Relaxed structures: Fm-3m ZrO2(110) on I41/a SrWO4(101)

4 cells of ZrO2(110) on 2 of SrWO4(101), with [1-10] along [11-1]; the film is strained by +1.3% and −4.8% in the plane and +1.8% along its normal. The learned potential PET-MAD placed the film on the substrate, for up to three pairs of terminations. DFT then relaxed up to 6 Å on each side of the interface, with the rest of the substrate held and the rest of the film rigid, and the same atoms of each slab alone.

The interface (152 O, 16 Sr, 16 W and 44 Zr atoms), relaxed in r2SCAN+rVV10:
228
Lattice="-2.7031 6.5091 0 -8.1093 -6.5091 0 0 0 53.76" pbc="T T F"
O -6.47 -0.521 7.43
O -1.064 -0.521 7.43
Sr -8.046 1.385 7.717
Sr -2.64 1.385 7.717
O -4.751 -2.787 7.836
O -2.048 3.723 7.836
O -7.398 -3.788 8.353
O -4.695 2.721 8.353
W -5.406 -1.329 8.595
W -2.703 5.18 8.595
O -9.43 -0.219 8.914
O -4.024 -0.219 8.914
O -6.671 1.232 9.706
O -1.265 1.232 9.706
W -8.098 -4.045 9.951
W -5.394 2.464 9.951
O -6.233 -1.708 10.151
O -3.53 4.801 10.151
O -8.893 -2.622 10.684
O -3.487 -2.622 10.684
O -6.792 -4.62 11.031
O -4.089 1.89 11.031
Sr -8.111 -0.263 11.154
Sr -2.704 -0.263 11.154
Sr -5.406 -2.919 12.384
Sr -2.703 3.59 12.384
O -6.679 1.473 12.496
O -1.272 1.473 12.496
O -10.035 -0.531 12.867
O -4.629 -0.531 12.867
O -7.332 -1.426 13.275
O -1.926 -1.426 13.275
W -8.109 -5.613 13.614
W -5.406 0.896 13.614
O -6.837 -4.391 13.91
O -4.134 2.118 13.91
O -9.382 -3.019 14.547
O -3.975 -3.019 14.547
W -8.109 -1.797 14.843
W -2.703 -1.797 14.843
O -6.183 0.526 15.182
O -0.777 0.526 15.182
O -8.886 -0.369 15.59
O -3.48 -0.369 15.59
O -6.837 -2.373 15.961
O -4.134 4.136 15.961
Sr -8.109 2.019 16.073
Sr -2.703 2.019 16.073
Sr -5.406 -0.674 17.302
Sr -2.703 5.835 17.302
O -9.382 -2.791 17.414
O -3.975 -2.791 17.414
O -7.332 -4.795 17.785
O -4.629 1.714 17.785
O -7.332 0.819 18.193
O -1.926 0.819 18.193
W -8.109 -3.368 18.532
W -5.406 3.142 18.532
O -6.837 -2.146 18.828
O -4.134 4.364 18.828
O -9.382 -0.774 19.465
O -3.975 -0.774 19.465
W -8.109 0.448 19.761
W -2.703 0.448 19.761
O -8.886 -3.738 20.1
O -6.183 2.771 20.1
O -6.183 -4.633 20.508
O -3.48 1.876 20.508
O -6.856 -0.136 20.884
O -1.423 -0.142 20.856
Sr -5.397 -2.247 20.977
Sr -2.682 4.255 21.055
Sr -8.115 -4.957 22.191
Sr -5.452 1.583 22.193
O -4.01 -0.531 22.29
O -9.361 -0.594 22.492
O -7.245 -2.545 22.692
O -4.607 3.93 22.687
O -4.62 -3.459 23.172
W -2.721 -1.142 23.383
W -8.005 -1.134 23.537
O -1.818 2.922 23.469
O -1.426 0.056 23.661
O -6.902 0.251 23.789
O -7.025 -4.736 24.413
O -4.169 1.611 24.357
W -5.674 -3.587 24.616
W -2.704 2.42 24.921
O -3.443 -1.419 24.961
O -8.778 -1.495 25.081
O -6.273 -2.016 25.179
Sr -10.64 -0.166 25.738
Sr -5.355 0.178 25.886
O -3.251 3.83 25.898
O -1.914 1.23 26.022
O -7.567 2.214 26.049
O -4.242 1.649 27.67
O -7.618 -3.347 27.895
O -9.005 0.08 27.872
O -3.312 5.841 27.916
O -5.377 -2.23 27.964
O -2.905 -1.547 28.014
O -6.57 0.645 27.981
Zr -5.833 -4.378 28.058
Zr -2.459 0.528 28.138
Zr -3.855 3.714 28.117
Zr -7.275 -1.304 28.219
O -2.01 2.592 28.253
Zr -4.148 -1.985 29.65
Zr -10.268 -0.353 29.683
Zr -5.556 1.193 29.683
O -7.447 2.432 29.725
O -7.087 -4.827 29.849
Zr -8.862 -3.688 29.798
O -8.508 -1.625 29.794
O -3.767 0.121 29.769
O -5.081 3.198 29.762
O -6.126 -0.912 29.911
O -1.343 0.739 29.858
O -2.845 4.201 29.858
O -2.833 -1.546 31.585
O -6.539 0.969 31.609
O -1.819 2.577 31.619
Zr -5.815 -4.394 31.685
O -7.569 -3.175 31.684
O -5.152 -2.365 31.66
Zr -7.169 -1.138 31.731
O -8.892 0.054 31.651
Zr -2.449 0.485 31.713
O -4.178 1.701 31.713
Zr -3.802 3.753 31.682
O -3.151 5.856 31.698
O -7.01 -4.802 33.488
Zr -8.875 -3.611 33.489
Zr -4.144 -1.984 33.489
O -8.361 -1.547 33.488
O -6.008 -0.793 33.488
Zr -10.226 -0.357 33.489
O -3.631 0.08 33.488
O -1.277 0.835 33.488
Zr -5.496 1.271 33.489
O -7.359 2.462 33.488
O -4.983 3.335 33.488
O -2.629 4.089 33.488
Zr -5.834 -4.425 35.319
O -7.697 -3.234 35.317
O -5.321 -2.361 35.318
O -2.967 -1.606 35.317
Zr -7.185 -1.17 35.319
O -9.049 0.021 35.317
Zr -2.455 0.457 35.319
O -6.672 0.894 35.318
O -4.318 1.648 35.317
O -1.942 2.521 35.318
Zr -3.807 3.712 35.319
O -3.293 5.776 35.318
O -7.01 -4.802 37.147
Zr -8.875 -3.611 37.148
Zr -4.144 -1.984 37.148
O -8.361 -1.547 37.147
O -6.008 -0.793 37.147
Zr -10.226 -0.357 37.148
O -3.631 0.08 37.147
O -1.277 0.835 37.147
Zr -5.496 1.271 37.148
O -7.359 2.462 37.147
O -4.983 3.335 37.147
O -2.629 4.089 37.147
Zr -5.834 -4.425 38.977
O -7.697 -3.234 38.976
O -5.321 -2.361 38.977
O -2.967 -1.606 38.976
Zr -7.185 -1.17 38.977
O -9.049 0.021 38.976
Zr -2.455 0.457 38.977
O -6.672 0.894 38.977
O -4.318 1.648 38.976
O -1.942 2.521 38.977
Zr -3.807 3.712 38.977
O -3.293 5.776 38.977
O -7.01 -4.802 40.806
Zr -8.875 -3.611 40.807
Zr -4.144 -1.984 40.807
O -8.361 -1.547 40.806
O -6.008 -0.793 40.806
Zr -10.226 -0.357 40.807
O -3.631 0.08 40.806
O -1.277 0.835 40.806
Zr -5.496 1.271 40.807
O -7.359 2.462 40.806
O -4.983 3.335 40.806
O -2.629 4.089 40.806
Zr -5.834 -4.421 42.556
O -7.672 -3.225 42.623
O -5.301 -2.354 42.628
O -2.942 -1.598 42.623
Zr -7.185 -1.166 42.556
O -9.024 0.029 42.623
Zr -2.455 0.461 42.556
O -6.653 0.901 42.628
O -4.293 1.656 42.623
O -1.922 2.528 42.628
Zr -3.806 3.715 42.556
O -3.274 5.783 42.628
O -6.021 -0.797 44.447
O -1.29 0.83 44.447
O -7.372 2.458 44.447
O -2.642 4.085 44.447
O -7.037 -4.814 44.451
O -8.388 -1.56 44.451
O -3.658 0.067 44.451
O -5.009 3.322 44.451
Zr -8.885 -3.619 44.626
Zr -4.154 -1.991 44.626
Zr -10.236 -0.364 44.626
Zr -5.506 1.263 44.626
Zr -5.845 -4.427 46.06
Zr -7.197 -1.173 46.06
Zr -2.467 0.454 46.06
Zr -3.818 3.709 46.06
O -7.653 -3.227 46.329
O -5.366 -2.367 46.319
O -2.923 -1.6 46.329
O -9.005 0.027 46.329
O -6.718 0.888 46.319
O -4.274 1.654 46.329
O -1.987 2.515 46.319
O -3.339 5.77 46.319

The strained slab of Fm-3m ZrO2(110) alone (88 O and 44 Zr atoms), relaxed in r2SCAN+rVV10:
132
Lattice="-2.7031 6.5091 0 -8.1093 -6.5091 0 0 0 32" pbc="T T F"
O -7.731 -3.255 6.8
O -5.436 -2.412 6.842
O -3.001 -1.629 6.799
O -9.083 -0.001 6.8
O -6.787 0.843 6.842
O -4.353 1.627 6.801
O -2.056 2.469 6.841
O -3.408 5.725 6.842
Zr -5.981 -4.468 7.084
Zr -7.332 -1.212 7.084
Zr -2.601 0.415 7.084
Zr -3.954 3.669 7.084
Zr -8.995 -3.669 8.498
Zr -4.264 -2.042 8.498
Zr -10.346 -0.414 8.499
Zr -5.615 1.213 8.499
O -7.199 -4.873 8.692
O -8.55 -1.618 8.693
O -6.178 -0.866 8.701
O -3.819 0.008 8.692
O -1.447 0.761 8.701
O -7.529 2.388 8.701
O -5.172 3.264 8.693
O -2.799 4.015 8.701
O -5.131 -2.309 10.51
O -6.484 0.946 10.51
O -1.753 2.573 10.51
O -3.104 5.827 10.51
Zr -5.828 -4.387 10.613
O -7.512 -3.164 10.572
O -2.782 -1.537 10.573
Zr -7.18 -1.133 10.613
O -8.864 0.09 10.572
Zr -2.45 0.495 10.613
O -4.134 1.718 10.572
Zr -3.801 3.749 10.613
O -7.01 -4.807 12.371
Zr -8.875 -3.617 12.372
Zr -4.144 -1.99 12.372
O -8.361 -1.552 12.371
O -6.007 -0.798 12.371
Zr -10.226 -0.362 12.372
O -3.631 0.075 12.371
O -1.277 0.829 12.371
Zr -5.496 1.265 12.372
O -7.359 2.456 12.371
O -4.982 3.329 12.371
O -2.629 4.084 12.371
Zr -5.834 -4.43 14.201
O -7.697 -3.239 14.2
O -5.32 -2.366 14.201
O -2.966 -1.612 14.2
Zr -7.185 -1.176 14.201
O -9.048 0.016 14.2
Zr -2.455 0.452 14.201
O -6.672 0.888 14.201
O -4.318 1.643 14.2
O -1.941 2.516 14.201
Zr -3.806 3.706 14.201
O -3.293 5.77 14.201
O -7.01 -4.807 16.03
Zr -8.875 -3.617 16.031
Zr -4.144 -1.99 16.031
O -8.361 -1.552 16.03
O -6.007 -0.798 16.03
Zr -10.226 -0.362 16.031
O -3.631 0.075 16.03
O -1.277 0.829 16.03
Zr -5.496 1.265 16.031
O -7.359 2.456 16.03
O -4.982 3.329 16.03
O -2.629 4.084 16.03
Zr -5.834 -4.43 17.861
O -7.697 -3.239 17.859
O -5.32 -2.366 17.86
O -2.966 -1.612 17.859
Zr -7.185 -1.176 17.861
O -9.048 0.016 17.859
Zr -2.455 0.452 17.861
O -6.672 0.888 17.86
O -4.318 1.643 17.859
O -1.941 2.516 17.86
Zr -3.806 3.706 17.861
O -3.293 5.77 17.86
O -7.01 -4.807 19.689
Zr -8.875 -3.617 19.69
Zr -4.144 -1.99 19.69
O -8.361 -1.552 19.689
O -6.007 -0.798 19.689
Zr -10.226 -0.362 19.69
O -3.631 0.075 19.689
O -1.277 0.829 19.689
Zr -5.496 1.265 19.69
O -7.359 2.456 19.689
O -4.982 3.329 19.689
O -2.629 4.084 19.689
Zr -5.833 -4.426 21.439
Zr -7.185 -1.172 21.439
Zr -2.454 0.455 21.439
Zr -3.806 3.71 21.439
O -7.672 -3.231 21.506
O -5.301 -2.359 21.511
O -2.942 -1.604 21.506
O -9.024 0.024 21.506
O -6.652 0.895 21.511
O -4.293 1.651 21.506
O -1.922 2.522 21.511
O -3.274 5.777 21.511
O -7.036 -4.82 23.334
O -8.388 -1.565 23.334
O -6.021 -0.803 23.33
O -3.657 0.062 23.334
O -1.29 0.825 23.33
O -7.372 2.452 23.33
O -5.009 3.316 23.334
O -2.642 4.079 23.33
Zr -8.884 -3.624 23.509
Zr -4.154 -1.997 23.509
Zr -10.236 -0.37 23.509
Zr -5.505 1.258 23.509
Zr -5.845 -4.433 24.944
Zr -7.197 -1.178 24.944
Zr -2.466 0.449 24.944
Zr -3.818 3.704 24.944
O -7.653 -3.233 25.212
O -5.366 -2.372 25.202
O -2.922 -1.606 25.212
O -9.004 0.022 25.212
O -6.717 0.882 25.202
O -4.274 1.649 25.212
O -1.987 2.509 25.202
O -3.338 5.764 25.202
